Relaxed structures: BiTeBr on MoSSe

In the stack, the two sheets are strained by up to about 3% to share a cell.

The stack (Bi4Br4Mo7S7Se7Te4), relaxed in r2SCAN+rVV10:
33
Lattice="8.5662 0 0 -4.2831 7.4185 0 0 0 24.2597" pbc="T T F"
S 3.67 0.706 7
S 0.613 1.767 6.999
S 6.119 2.826 7
S 3.06 3.886 7
S 0 4.946 6.998
S -3.059 6.004 7
S 2.447 7.066 6.998
Mo 0 -0.001 8.518
Mo 5.506 1.061 8.521
Mo 2.449 2.12 8.523
Mo -0.611 3.18 8.522
Mo 4.894 4.238 8.523
Mo 1.835 5.299 8.522
Mo -1.224 6.358 8.524
Se 3.671 0.706 10.221
Se 0.613 1.761 10.21
Se 6.123 2.826 10.218
Se 3.058 3.887 10.221
Se 0.001 4.946 10.221
Se -3.064 6.004 10.215
Se 2.448 7.07 10.207
Br 0.307 2.648 13.681
Br 4.591 2.642 13.675
Br 2.451 6.346 13.684
Br -1.827 6.353 13.677
Bi 0.31 0.17 15.513
Bi 4.592 0.169 15.51
Bi -1.83 3.879 15.51
Bi 2.452 3.881 15.51
Te 2.452 1.405 17.258
Te 6.736 1.407 17.258
Te 0.31 5.116 17.258
Te 4.593 5.116 17.258
